Relaxed structures from a DFT study of a vacancy of As next to a vacancy of In in InGaAs2 (P-4m2)

They can include metastable forms and reference structures, such as a clean host or a free molecule. Learned potentials proposed many of the starting structures, and made any amorphous part.

A periodic cell (As127Ga64In63, charge +1, net moment 1 μB), relaxed in DD-r2SCAN (8% exact exchange):
254
Lattice="-16.578 0 11.8196 16.578 0 11.8196 0 16.578 -11.8196" pbc="T T T"
As 0 14.891 -10.376
As -2.067 16.523 -7.486
As 2.066 16.523 -7.486
In -0.001 12.422 -5.915
In -4.168 16.559 -5.877
In 4.167 16.559 -5.877
As -0.001 6.209 -4.325
As -4.143 10.359 -4.315
As -0.001 10.357 -4.311
As 4.142 10.358 -4.315
As -8.313 14.503 -4.305
As -4.155 14.486 -4.3
As -0.001 14.506 -4.325
As 4.154 14.486 -4.3
As 8.312 14.503 -4.305
Ga -2.072 10.358 -2.957
Ga 2.07 10.358 -2.957
Ga -2.071 14.505 -2.954
Ga 2.07 14.505 -2.954
Ga -6.24 14.502 -2.948
Ga 6.239 14.503 -2.948
As -2.074 8.273 -1.594
As 2.073 8.273 -1.594
As -6.227 12.429 -1.593
As -2.075 12.428 -1.595
As 2.074 12.428 -1.595
As 6.226 12.429 -1.593
As -10.48 16.57 -1.57
As -6.267 16.572 -1.584
As -2.088 16.57 -1.582
As 2.087 16.57 -1.582
As 6.266 16.572 -1.584
As 10.479 16.57 -1.57
In -0.001 4.491 -0.327
In 12.665 16.509 -0.052
In -4.161 4.163 0.018
In 4.16 4.163 0.018
In -8.294 8.293 0.004
In -4.156 8.301 -0.012
In -0.001 8.276 0.001
In 4.154 8.301 -0.012
In 8.293 8.293 0.004
In -8.306 12.431 -0.004
In -4.152 12.434 -0.006
In -0.001 12.42 -0.006
In 4.151 12.434 -0.006
In 8.305 12.431 -0.005
In -12.663 16.509 -0.049
In -8.367 16.563 -0.005
In -4.178 16.571 0
In -0.001 16.574 0.003
In 4.177 16.571 0
In 8.366 16.563 -0.005
As -8.298 6.216 1.597
As -4.176 6.228 1.595
As -0.001 6.158 1.639
As 4.175 6.228 1.595
As 8.296 6.216 1.597
As -0.001 10.34 1.597
As -12.445 10.371 1.594
As -8.294 10.364 1.597
As -4.153 10.36 1.59
As 4.152 10.36 1.59
As 8.293 10.364 1.597
As 12.444 10.371 1.594
As -12.479 14.497 1.604
As -8.309 14.5 1.594
As -4.156 14.5 1.59
As -0.001 14.492 1.587
As 4.155 14.5 1.59
As 8.308 14.5 1.594
As 12.478 14.498 1.603
Ga -2.13 6.222 2.949
Ga 2.129 6.222 2.949
Ga -10.373 10.365 2.949
Ga -2.084 10.354 2.946
Ga 2.083 10.354 2.946
Ga 10.372 10.365 2.949
Ga -14.629 14.451 2.856
Ga -10.387 14.503 2.943
Ga -2.078 14.498 2.944
Ga 2.077 14.498 2.944
Ga 10.387 14.503 2.942
Ga 14.628 14.451 2.855
Ga -6.245 6.218 2.974
Ga 6.244 6.218 2.974
Ga -6.224 10.366 2.958
Ga 6.223 10.366 2.957
Ga -6.228 14.501 2.951
Ga 6.227 14.501 2.951
Ga -2.579 2.045 3.287
Ga 2.577 2.045 3.287
As -6.229 4.134 4.322
As 6.227 4.134 4.322
As -2.069 4.155 4.346
As 2.068 4.155 4.346
As -10.362 8.291 4.312
As -6.221 8.293 4.322
As -2.072 8.279 4.315
As 2.071 8.279 4.315
As 6.22 8.293 4.322
As 10.36 8.291 4.312
As -14.514 12.439 4.314
As -10.366 12.436 4.314
As -6.212 12.436 4.322
As -2.078 12.422 4.302
As 2.076 12.422 4.302
As 6.211 12.436 4.322
As 10.365 12.437 4.314
As 14.513 12.439 4.313
As -10.355 16.567 4.325
As -6.216 16.572 4.312
As -2.075 16.57 4.3
As 2.073 16.57 4.3
As 6.215 16.572 4.312
As 10.354 16.568 4.325
In -8.309 4.135 5.922
In 8.308 4.135 5.922
In -12.438 8.297 5.897
In -8.297 8.292 5.914
In -4.149 8.303 5.915
In -0.001 8.291 5.915
In 4.148 8.303 5.915
In 8.296 8.292 5.914
In 12.437 8.297 5.897
In 16.577 8.292 5.905
In -12.442 12.429 5.9
In -8.289 12.438 5.908
In -4.134 12.446 5.92
In -0.001 12.42 5.887
In 4.133 12.446 5.92
In 8.288 12.438 5.908
In 12.441 12.429 5.9
In -8.276 16.569 5.919
In -4.14 16.563 5.904
In 0 16.558 5.891
In 4.139 16.563 5.903
In 8.275 16.569 5.919
In -0.001 0.042 5.951
In -0.001 4.11 5.975
In -4.187 4.152 5.957
In 4.186 4.152 5.957
As -12.458 2.054 7.502
As -8.315 2.062 7.516
As -4.161 2.064 7.524
As 4.16 2.064 7.524
As 8.314 2.062 7.516
As 12.457 2.054 7.502
As -12.423 6.214 7.485
As -8.293 6.215 7.504
As -4.147 6.236 7.518
As -0.001 6.22 7.507
As 4.145 6.235 7.518
As 8.292 6.215 7.504
As 12.421 6.214 7.485
As -8.288 10.365 7.502
As -4.134 10.372 7.511
As -0.001 10.362 7.5
As 4.133 10.371 7.511
As 8.287 10.365 7.502
As -4.108 14.516 7.522
As -0.001 14.483 7.468
As 4.107 14.516 7.521
As -0.001 2.068 7.57
Ga -14.49 6.223 8.831
Ga 14.488 6.223 8.831
Ga -10.399 2.048 8.87
Ga 10.397 2.048 8.87
Ga -6.246 2.066 8.879
Ga -2.098 2.074 8.902
Ga 2.097 2.074 8.902
Ga 6.245 2.066 8.879
Ga -10.363 6.212 8.866
Ga -6.228 6.221 8.874
Ga -2.072 6.226 8.88
Ga 2.071 6.226 8.88
Ga 6.227 6.221 8.874
Ga 10.362 6.212 8.866
Ga -10.359 10.362 8.859
Ga -6.213 10.367 8.862
Ga -2.06 10.389 8.881
Ga 2.059 10.389 8.881
Ga 6.212 10.367 8.862
Ga 10.358 10.362 8.859
Ga -6.181 14.507 8.868
Ga 6.18 14.507 8.869
Ga -2.023 14.553 8.895
Ga 2.021 14.55 8.894
As -14.434 4.091 10.161
As -10.367 4.133 10.223
As -6.223 4.145 10.227
As 6.221 4.145 10.227
As 10.366 4.133 10.223
As 14.432 4.091 10.161
As -2.077 4.154 10.238
As 2.076 4.154 10.238
As -10.353 8.286 10.22
As -6.216 8.294 10.226
As -2.068 8.303 10.226
As 2.067 8.303 10.226
As 6.215 8.294 10.226
As 10.352 8.286 10.22
As -6.201 12.433 10.226
As 6.2 12.433 10.226
As -2.03 12.46 10.237
As 2.029 12.459 10.237
As -1.712 16.572 10.302
As 1.717 16.572 10.299
In -8.294 4.147 11.819
In 8.293 4.147 11.819
In -4.154 4.151 11.827
In -0.001 4.165 11.829
In 4.152 4.151 11.827
In -4.142 8.301 11.82
In 4.14 8.301 11.82
In -0.001 8.351 11.829
In -4.114 12.438 11.806
In 4.113 12.438 11.806
In -0.001 12.645 11.914
As -12.347 2.032 13.367
As 12.346 2.031 13.367
As -8.259 2.065 13.401
As -4.141 2.07 13.406
As -0.001 2.076 13.405
As 4.14 2.07 13.406
As 8.258 2.065 13.401
As -4.146 6.226 13.41
As 4.145 6.226 13.41
As -0.001 6.252 13.404
As -0.001 10.447 13.394
Ga -10.286 2.055 14.788
Ga -6.198 2.065 14.777
Ga -2.07 2.065 14.765
Ga 2.069 2.065 14.765
Ga 6.196 2.065 14.777
Ga 10.286 2.055 14.788
Ga -6.208 6.216 14.779
Ga -2.072 6.225 14.765
Ga 2.07 6.225 14.765
Ga 6.206 6.216 14.779
Ga -2.054 10.371 14.771
Ga 2.053 10.371 14.771
As -6.209 4.138 16.137
As -2.076 4.147 16.112
As 2.075 4.147 16.112
As 6.208 4.138 16.137
As -2.069 8.293 16.128
As 2.067 8.292 16.128
In -4.129 4.128 17.727
In 4.127 4.128 17.727
In -0.001 4.154 17.691
As -0.001 2.083 19.264
Ga -2.029 1.941 20.662
Ga 2.027 1.944 20.661

A periodic cell (As127Ga64In63), relaxed in DD-r2SCAN (8% exact exchange):
254
Lattice="-16.578 0 11.8196 16.578 0 11.8196 0 16.578 -11.8196" pbc="T T T"
As -0.001 14.896 -10.391
As -2.069 16.526 -7.503
As 2.068 16.526 -7.503
In -0.001 12.424 -5.934
In -4.167 16.56 -5.891
In 4.166 16.56 -5.891
As -0.001 6.202 -4.318
As -4.142 10.361 -4.319
As -0.001 10.361 -4.319
As 4.141 10.361 -4.319
As -8.294 14.499 -4.315
As -4.146 14.486 -4.311
As -0.001 14.507 -4.34
As 4.145 14.486 -4.311
As 8.293 14.499 -4.315
Ga -2.069 10.36 -2.96
Ga 2.068 10.36 -2.96
Ga -6.226 14.503 -2.956
Ga -2.065 14.507 -2.963
Ga 2.064 14.507 -2.963
Ga 6.225 14.503 -2.956
As -2.073 8.275 -1.596
As 2.072 8.275 -1.596
As -6.222 12.431 -1.595
As -2.072 12.431 -1.598
As 2.071 12.431 -1.598
As 6.221 12.431 -1.595
As -10.399 16.57 -1.586
As -6.232 16.572 -1.591
As -2.077 16.571 -1.587
As 2.076 16.571 -1.587
As 6.231 16.573 -1.591
As 10.398 16.57 -1.586
In -0.001 4.477 -0.34
In -12.595 16.504 -0.13
In 12.594 16.504 -0.13
In -4.161 4.157 0.02
In 4.16 4.157 0.02
In -8.294 8.293 0.001
In -4.152 8.305 -0.011
In -0.001 8.278 0.002
In 4.151 8.305 -0.011
In 8.293 8.293 0.001
In -8.304 12.433 -0.009
In -4.148 12.438 -0.005
In -0.001 12.425 -0.003
In 4.147 12.438 -0.005
In 8.303 12.433 -0.009
In -8.321 16.563 -0.007
In -4.158 16.571 0.002
In -0.001 16.575 0.007
In 4.157 16.571 0.002
In 8.32 16.563 -0.007
As -8.298 6.216 1.593
As -4.177 6.23 1.591
As -0.001 6.154 1.628
As 4.175 6.23 1.591
As 8.297 6.216 1.593
As -0.001 10.344 1.599
As -12.444 10.368 1.59
As -8.294 10.364 1.593
As -4.149 10.364 1.593
As 4.147 10.364 1.593
As 8.293 10.364 1.593
As 12.443 10.368 1.59
As -12.458 14.519 1.586
As -8.3 14.499 1.593
As -4.149 14.501 1.596
As -0.001 14.494 1.595
As 4.148 14.501 1.596
As 8.299 14.499 1.593
As 12.457 14.519 1.586
Ga -14.618 14.458 2.827
Ga 14.617 14.458 2.827
Ga -2.127 6.225 2.942
Ga 2.126 6.225 2.942
Ga -10.374 10.362 2.946
Ga 10.373 10.362 2.946
Ga -10.388 14.499 2.933
Ga 10.387 14.499 2.933
Ga -6.244 6.222 2.97
Ga 6.242 6.222 2.97
Ga -6.224 10.368 2.956
Ga -2.08 10.364 2.956
Ga 2.079 10.364 2.956
Ga 6.223 10.369 2.956
Ga -6.226 14.501 2.952
Ga -2.075 14.502 2.958
Ga 2.074 14.502 2.958
Ga 6.225 14.501 2.952
Ga -2.597 2.039 3.258
Ga 2.596 2.039 3.258
As -6.23 4.138 4.316
As -2.072 4.148 4.326
As 2.071 4.148 4.326
As 6.229 4.138 4.316
As -10.362 8.289 4.312
As -6.221 8.295 4.321
As -2.07 8.281 4.315
As 2.069 8.281 4.315
As 6.22 8.295 4.321
As 10.361 8.289 4.312
As -14.511 12.444 4.297
As -10.365 12.433 4.309
As -6.21 12.435 4.322
As -2.069 12.429 4.32
As 2.068 12.429 4.32
As 6.209 12.435 4.322
As 10.364 12.433 4.309
As 14.51 12.444 4.297
As -10.352 16.567 4.317
As -6.215 16.572 4.312
As -2.07 16.57 4.319
As 2.068 16.57 4.319
As 6.213 16.572 4.312
As 10.351 16.567 4.317
In -0.001 0.045 5.931
In -8.306 4.139 5.917
In 8.305 4.139 5.917
In -4.183 4.153 5.945
In 4.182 4.153 5.945
In -12.439 8.294 5.898
In -8.297 8.292 5.914
In -4.147 8.306 5.915
In -0.001 8.302 5.918
In 4.146 8.306 5.915
In 8.296 8.292 5.914
In 12.438 8.294 5.898
In -12.445 12.427 5.89
In -8.293 12.434 5.902
In 8.292 12.434 5.902
In 12.444 12.427 5.89
In -4.137 12.454 5.927
In -0.001 12.46 5.93
In 4.136 12.454 5.927
In -8.28 16.569 5.914
In -4.147 16.563 5.914
In -0.001 16.561 5.928
In 4.146 16.563 5.914
In 8.279 16.569 5.914
In -0.001 4.109 5.955
As -12.445 2.056 7.506
As -8.297 2.066 7.507
As -4.152 2.065 7.514
As 4.15 2.065 7.514
As 8.295 2.066 7.507
As 12.444 2.056 7.506
As -12.424 6.214 7.487
As -8.293 6.216 7.505
As -4.144 6.233 7.512
As -0.001 6.217 7.497
As 4.143 6.233 7.512
As 8.291 6.216 7.505
As 12.423 6.214 7.487
As -8.288 10.364 7.503
As -4.134 10.372 7.512
As -0.001 10.37 7.506
As 4.132 10.372 7.512
As 8.287 10.364 7.503
As -4.119 14.515 7.528
As -0.001 14.508 7.531
As 4.118 14.515 7.528
As -0.001 2.069 7.556
Ga -14.489 6.213 8.841
Ga 14.488 6.213 8.841
Ga -10.378 2.045 8.859
Ga 10.377 2.045 8.859
Ga -6.232 2.067 8.872
Ga -2.092 2.074 8.894
Ga 2.091 2.074 8.894
Ga 6.231 2.067 8.872
Ga -10.364 6.21 8.868
Ga -6.225 6.219 8.871
Ga -2.069 6.226 8.876
Ga 2.068 6.226 8.876
Ga 6.224 6.219 8.871
Ga 10.362 6.21 8.868
Ga -10.362 10.364 8.858
Ga -6.212 10.369 8.864
Ga -2.061 10.401 8.889
Ga 2.06 10.401 8.889
Ga 6.211 10.369 8.864
Ga 10.36 10.363 8.858
Ga -6.202 14.509 8.856
Ga 6.201 14.509 8.856
Ga -2.057 14.624 8.948
Ga 2.055 14.624 8.948
As -14.427 4.078 10.158
As -10.364 4.131 10.22
As -6.216 4.144 10.226
As 6.215 4.144 10.226
As 10.363 4.131 10.22
As 14.426 4.078 10.158
As -2.074 4.153 10.235
As 2.073 4.153 10.235
As -10.356 8.288 10.22
As -6.213 8.292 10.225
As -2.066 8.303 10.223
As 2.065 8.303 10.223
As 6.212 8.292 10.225
As 10.355 8.288 10.22
As -6.203 12.436 10.224
As 6.202 12.436 10.224
As -2.04 12.475 10.233
As 2.039 12.475 10.233
In -8.292 4.146 11.815
In -4.149 4.148 11.829
In 4.148 4.148 11.829
In 8.291 4.146 11.815
In -0.001 4.161 11.833
In -4.138 8.297 11.82
In -0.001 8.348 11.83
In 4.137 8.297 11.82
In -4.115 12.445 11.811
In 4.114 12.445 11.811
In -0.001 12.652 11.897
As -12.322 2.014 13.347
As 12.321 2.014 13.347
As -8.249 2.066 13.4
As -4.134 2.069 13.411
As -0.001 2.075 13.413
As 4.133 2.069 13.411
As 8.248 2.066 13.4
As -4.141 6.222 13.415
As -0.001 6.248 13.407
As 4.14 6.222 13.415
As -0.001 10.45 13.386
Ga -10.285 2.058 14.78
Ga -6.195 2.066 14.778
Ga -2.068 2.061 14.78
Ga 2.067 2.061 14.78
Ga 6.194 2.066 14.778
Ga 10.284 2.058 14.78
Ga -6.208 6.214 14.778
Ga -2.067 6.216 14.776
Ga 2.066 6.216 14.776
Ga 6.207 6.214 14.778
Ga -2.053 10.37 14.765
Ga 2.052 10.37 14.765
As -6.208 4.14 16.136
As -2.067 4.141 16.131
As 2.066 4.141 16.131
As 6.206 4.14 16.136
As -2.067 8.291 16.129
As 2.066 8.291 16.129
In -4.132 4.122 17.732
In -0.001 4.113 17.735
In 4.131 4.122 17.732
In -0.001 8.283 17.729
As -0.001 2.06 19.33
Ga -2.068 1.872 20.709
Ga 2.067 1.872 20.709
As -1.735 -0.001 22.232
As 1.734 -0.001 22.232

A periodic cell (As127Ga64In63), relaxed in r2SCAN:
254
Lattice="-16.6121 0 11.8449 16.6121 0 11.8449 0 16.6121 -11.8449" pbc="T T T"
As -0.001 14.932 -10.416
As -2.073 16.56 -7.522
As 2.072 16.56 -7.522
In -0.001 12.45 -5.947
In -4.175 16.595 -5.905
In 4.174 16.595 -5.905
As -0.001 6.215 -4.326
As -4.15 10.382 -4.327
As -0.001 10.382 -4.328
As 4.149 10.382 -4.327
As -8.312 14.529 -4.322
As -4.154 14.517 -4.32
As -0.001 14.537 -4.349
As 4.153 14.517 -4.32
As 8.311 14.529 -4.322
Ga -2.073 10.381 -2.966
Ga 2.072 10.381 -2.966
Ga -6.239 14.533 -2.963
Ga -2.069 14.537 -2.97
Ga 2.068 14.537 -2.97
Ga 6.238 14.533 -2.963
As -2.077 8.292 -1.6
As 2.076 8.292 -1.6
As -6.234 12.457 -1.599
As -2.076 12.457 -1.603
As 2.075 12.457 -1.603
As 6.233 12.457 -1.599
As -10.423 16.604 -1.589
As -6.246 16.607 -1.595
As -2.082 16.605 -1.592
As 2.081 16.605 -1.592
As 6.245 16.607 -1.595
As 10.422 16.604 -1.589
In -0.001 4.482 -0.337
In -12.624 16.538 -0.13
In 12.623 16.538 -0.13
In -4.169 4.165 0.021
In 4.168 4.165 0.021
In -8.311 8.31 0
In -4.161 8.323 -0.012
In -0.001 8.293 0.002
In 4.16 8.323 -0.012
In 8.31 8.31 0
In -0.001 12.45 -0.004
In -8.321 12.458 -0.009
In -4.156 12.464 -0.005
In 4.155 12.464 -0.005
In 8.32 12.458 -0.009
In -8.34 16.597 -0.008
In -4.167 16.605 0.002
In -0.001 16.608 0.006
In 4.166 16.605 0.002
In 8.338 16.597 -0.008
As -8.316 6.229 1.598
As -4.186 6.243 1.595
As -0.001 6.166 1.634
As 4.184 6.243 1.595
As 8.315 6.229 1.598
As -12.47 10.39 1.595
As -8.311 10.385 1.598
As -4.157 10.386 1.598
As -0.001 10.365 1.603
As 4.156 10.386 1.598
As 8.31 10.385 1.598
As 12.469 10.39 1.595
As -12.484 14.549 1.59
As -8.317 14.529 1.598
As -4.157 14.531 1.6
As -0.001 14.524 1.599
As 4.156 14.531 1.6
As 8.316 14.529 1.598
As 12.483 14.549 1.59
Ga -14.649 14.489 2.831
Ga 14.648 14.489 2.831
Ga -2.132 6.238 2.949
Ga 2.131 6.238 2.949
Ga -10.409 14.529 2.94
Ga 10.408 14.529 2.94
Ga -6.257 6.234 2.977
Ga 6.256 6.234 2.977
Ga -10.396 10.383 2.953
Ga -6.237 10.39 2.962
Ga -2.084 10.385 2.963
Ga 2.083 10.385 2.962
Ga 6.236 10.39 2.962
Ga 10.395 10.383 2.953
Ga -6.239 14.531 2.958
Ga -2.079 14.532 2.965
Ga 2.078 14.532 2.965
Ga 6.238 14.531 2.958
Ga -2.601 2.044 3.263
Ga 2.6 2.044 3.263
As -6.243 4.147 4.325
As 6.242 4.147 4.325
As -2.076 4.157 4.335
As 2.075 4.157 4.335
As -10.384 8.306 4.32
As -6.234 8.312 4.33
As -2.075 8.298 4.323
As 2.073 8.298 4.323
As 6.233 8.312 4.33
As 10.383 8.306 4.32
As -14.541 12.471 4.304
As -10.387 12.458 4.317
As -6.223 12.461 4.33
As -2.073 12.455 4.329
As 2.072 12.455 4.329
As 6.222 12.461 4.33
As 10.385 12.458 4.317
As 14.54 12.471 4.304
As -10.373 16.601 4.325
As -6.227 16.606 4.32
As -2.073 16.604 4.327
As 2.072 16.604 4.327
As 6.226 16.606 4.32
As 10.372 16.601 4.325
In -0.001 0.045 5.943
In -8.323 4.147 5.93
In 8.322 4.147 5.93
In -12.465 8.311 5.911
In -8.315 8.309 5.927
In -4.156 8.324 5.928
In -0.001 8.319 5.931
In 4.155 8.324 5.928
In 8.313 8.309 5.927
In 12.464 8.311 5.911
In -12.472 12.453 5.901
In -8.31 12.459 5.915
In -4.146 12.48 5.94
In -0.001 12.486 5.942
In 4.145 12.48 5.94
In 8.309 12.459 5.915
In 12.47 12.453 5.901
In -8.296 16.603 5.927
In -4.155 16.597 5.927
In -0.001 16.595 5.941
In 4.154 16.597 5.927
In 8.295 16.603 5.927
In -0.001 4.117 5.968
In -4.192 4.161 5.957
In 4.191 4.161 5.957
As -12.472 2.06 7.525
As -8.314 2.07 7.525
As -4.16 2.069 7.531
As 4.159 2.069 7.531
As 8.313 2.07 7.525
As 12.471 2.06 7.525
As -12.45 6.226 7.505
As -8.31 6.228 7.522
As -4.153 6.246 7.529
As -0.001 6.23 7.514
As 4.152 6.246 7.529
As 8.309 6.228 7.522
As 12.449 6.226 7.505
As -8.305 10.386 7.52
As -4.142 10.394 7.529
As -0.001 10.392 7.523
As 4.141 10.394 7.529
As 8.304 10.386 7.52
As -4.126 14.545 7.546
As -0.001 14.537 7.548
As 4.125 14.545 7.546
As -0.001 2.073 7.574
Ga -10.4 2.049 8.878
Ga 10.399 2.049 8.878
Ga -6.245 2.071 8.891
Ga -2.097 2.078 8.913
Ga 2.096 2.078 8.913
Ga 6.244 2.071 8.891
Ga -14.52 6.225 8.861
Ga -10.385 6.223 8.887
Ga -6.238 6.232 8.89
Ga -2.074 6.238 8.894
Ga 2.073 6.238 8.894
Ga 6.237 6.232 8.89
Ga 10.384 6.223 8.887
Ga 14.519 6.225 8.861
Ga -10.383 10.385 8.877
Ga -6.225 10.39 8.883
Ga -2.066 10.423 8.908
Ga 2.065 10.423 8.908
Ga 6.224 10.39 8.883
Ga 10.382 10.385 8.877
Ga -6.214 14.539 8.876
Ga 6.213 14.539 8.876
Ga -2.06 14.654 8.968
Ga 2.059 14.654 8.968
As -14.456 4.085 10.179
As -10.386 4.139 10.241
As 10.385 4.139 10.241
As 14.455 4.085 10.179
As -6.23 4.153 10.247
As 6.228 4.153 10.247
As -10.377 8.305 10.241
As -6.226 8.309 10.246
As -2.071 8.32 10.244
As 2.07 8.32 10.244
As 6.225 8.309 10.246
As 10.376 8.305 10.241
As -6.215 12.461 10.245
As 6.214 12.461 10.245
As -2.079 4.161 10.257
As 2.078 4.161 10.257
As -2.044 12.501 10.254
As 2.042 12.501 10.254
In -8.31 4.155 11.841
In 8.309 4.155 11.841
In -4.146 8.314 11.845
In 4.145 8.314 11.845
In -4.123 12.471 11.836
In 4.122 12.471 11.836
In -4.158 4.157 11.854
In -0.001 4.169 11.858
In 4.157 4.157 11.854
In -0.001 8.366 11.855
In -0.001 12.679 11.923
As -12.346 2.017 13.376
As 12.345 2.017 13.376
As -8.266 2.07 13.43
As -4.142 2.073 13.441
As -0.001 2.079 13.442
As 4.141 2.073 13.441
As 8.265 2.07 13.43
As -4.15 6.235 13.444
As 4.149 6.235 13.444
As -0.001 6.262 13.437
As -0.001 10.473 13.415
Ga -10.306 2.062 14.812
Ga -6.207 2.07 14.81
Ga -2.072 2.065 14.812
Ga 2.071 2.065 14.812
Ga 6.206 2.07 14.81
Ga 10.305 2.062 14.812
Ga -6.221 6.226 14.81
Ga -2.072 6.229 14.807
Ga 2.071 6.229 14.807
Ga 6.219 6.226 14.81
Ga -2.057 10.391 14.797
Ga 2.056 10.391 14.797
As -6.22 4.148 16.17
As -2.071 4.149 16.164
As 2.07 4.149 16.164
As 6.219 4.148 16.17
As -2.071 8.309 16.162
As 2.07 8.309 16.162
In -4.14 4.13 17.771
In -0.001 4.122 17.772
In 4.139 4.13 17.771
In -0.001 8.3 17.767
As -0.001 2.065 19.372
Ga -2.071 1.875 20.755
Ga 2.07 1.875 20.755
As -1.731 -0.002 22.281
As 1.73 -0.002 22.281
